Relaxed structures: BeCu2SiS4

In BeCu2SiS4, every Si atom was replaced by Ge or Sn. Each began in the structure of BeCu2SiS4, and the atoms and the lattice relaxed within its symmetry.

BeCu2SiS4 (I-42m), relaxed in PBEsol (VASP):
{"group": "I-42m", "cell": {"a": 4.987, "c": 10.488}, "sites": [["Be", "2a", 0, 0, 0], ["Cu", "4d", 0, 0.5, 0.25], ["S", "8i", 0.2476, 0.2476, 0.883], ["Si", "2b", 0, 0, 0.5]]}

BeCu2SiS4 (I-42m), relaxed in LDA (GPAW):
{"group": "I-42m", "cell": {"a": 4.955, "c": 10.365}, "sites": [["Be", "2a", 0, 0, 0], ["Cu", "4d", 0, 0.5, 0.25], ["S", "8i", 0.2469, 0.2469, 0.8823], ["Si", "2b", 0, 0, 0.5]]}

BeCu2SiS4 (I-42m), relaxed in HSE12 (VASP):
{"group": "I-42m", "cell": {"a": 4.984, "c": 10.788}, "sites": [["Be", "2a", 0, 0, 0], ["Cu", "4d", 0, 0.5, 0.25], ["S", "8i", 0.2499, 0.2499, 0.8871], ["Si", "2b", 0, 0, 0.5]]}

BeCu2GeS4 (I-42m), relaxed in PBEsol (VASP):
{"group": "I-42m", "cell": {"a": 5.053, "c": 10.559}, "sites": [["Be", "2a", 0, 0, 0], ["Cu", "4d", 0, 0.5, 0.25], ["Ge", "2b", 0, 0, 0.5], ["S", "8i", 0.2381, 0.2381, 0.8789]]}

BeCu2GeS4 (I-42m), relaxed in LDA (GPAW):
{"group": "I-42m", "cell": {"a": 5.017, "c": 10.44}, "sites": [["Be", "2a", 0, 0, 0], ["Cu", "4d", 0, 0.5, 0.25], ["Ge", "2b", 0, 0, 0.5], ["S", "8i", 0.2374, 0.2374, 0.8782]]}

BeCu2GeS4 (I-42m), relaxed in HSE12 (VASP):
{"group": "I-42m", "cell": {"a": 5.044, "c": 10.838}, "sites": [["Be", "2a", 0, 0, 0], ["Cu", "4d", 0, 0.5, 0.25], ["Ge", "2b", 0, 0, 0.5], ["S", "8i", 0.2412, 0.2412, 0.8836]]}

BeCu2GeS4 (I-42m), relaxed in HSE06 (VASP):
{"group": "I-42m", "cell": {"a": 5.06, "c": 10.824}, "sites": [["Be", "2a", 0, 0, 0], ["Cu", "4d", 0, 0.5, 0.25], ["Ge", "2b", 0, 0, 0.5], ["S", "8i", 0.2408, 0.2408, 0.883]]}

BeCu2SnS4 (I-42m), relaxed in PBEsol (VASP):
{"group": "I-42m", "cell": {"a": 5.204, "c": 10.604}, "sites": [["Be", "2a", 0, 0, 0], ["Cu", "4d", 0, 0.5, 0.25], ["S", "8i", 0.2225, 0.2225, 0.873], ["Sn", "2b", 0, 0, 0.5]]}

BeCu2SnS4 (I-42m), relaxed in LDA (GPAW):
{"group": "I-42m", "cell": {"a": 5.158, "c": 10.491}, "sites": [["Be", "2a", 0, 0, 0], ["Cu", "4d", 0, 0.5, 0.25], ["S", "8i", 0.2225, 0.2225, 0.8726], ["Sn", "2b", 0, 0, 0.5]]}

BeCu2SnS4 (I-42m), relaxed in HSE12 (VASP):
{"group": "I-42m", "cell": {"a": 5.203, "c": 10.875}, "sites": [["Be", "2a", 0, 0, 0], ["Cu", "4d", 0, 0.5, 0.25], ["S", "8i", 0.226, 0.226, 0.8782], ["Sn", "2b", 0, 0, 0.5]]}

BeCu2GeS4 (I-42m), held on the lattice of BeCu2SiS4, relaxed in PBEsol (VASP):
{"group": "I-42m", "cell": {"a": 4.987, "c": 10.488}, "sites": [["Be", "2a", 0, 0, 0], ["Cu", "4d", 0, 0.5, 0.25], ["Ge", "2b", 0, 0, 0.5], ["S", "8i", 0.2371, 0.2371, 0.879]]}

BeCu2GeS4 (I-42m), held on the lattice of BeCu2SiS4, relaxed in LDA (GPAW):
{"group": "I-42m", "cell": {"a": 4.955, "c": 10.366}, "sites": [["Be", "2a", 0, 0, 0], ["Cu", "4d", 0, 0.5, 0.25], ["Ge", "2b", 0, 0, 0.5], ["S", "8i", 0.2363, 0.2363, 0.8783]]}

BeCu2GeS4 (I-42m), held on the lattice of BeCu2SiS4, relaxed in HSE12 (VASP):
{"group": "I-42m", "cell": {"a": 4.983, "c": 10.786}, "sites": [["Be", "2a", 0, 0, 0], ["Cu", "4d", 0, 0.5, 0.25], ["Ge", "2b", 0, 0, 0.5], ["S", "8i", 0.2401, 0.2401, 0.8834]]}

BeCu2GeS4 (I-42m), held on the lattice of BeCu2SiS4, relaxed in HSE06 (VASP):
{"group": "I-42m", "cell": {"a": 4.993, "c": 10.765}, "sites": [["Be", "2a", 0, 0, 0], ["Cu", "4d", 0, 0.5, 0.25], ["Ge", "2b", 0, 0, 0.5], ["S", "8i", 0.2396, 0.2396, 0.8828]]}
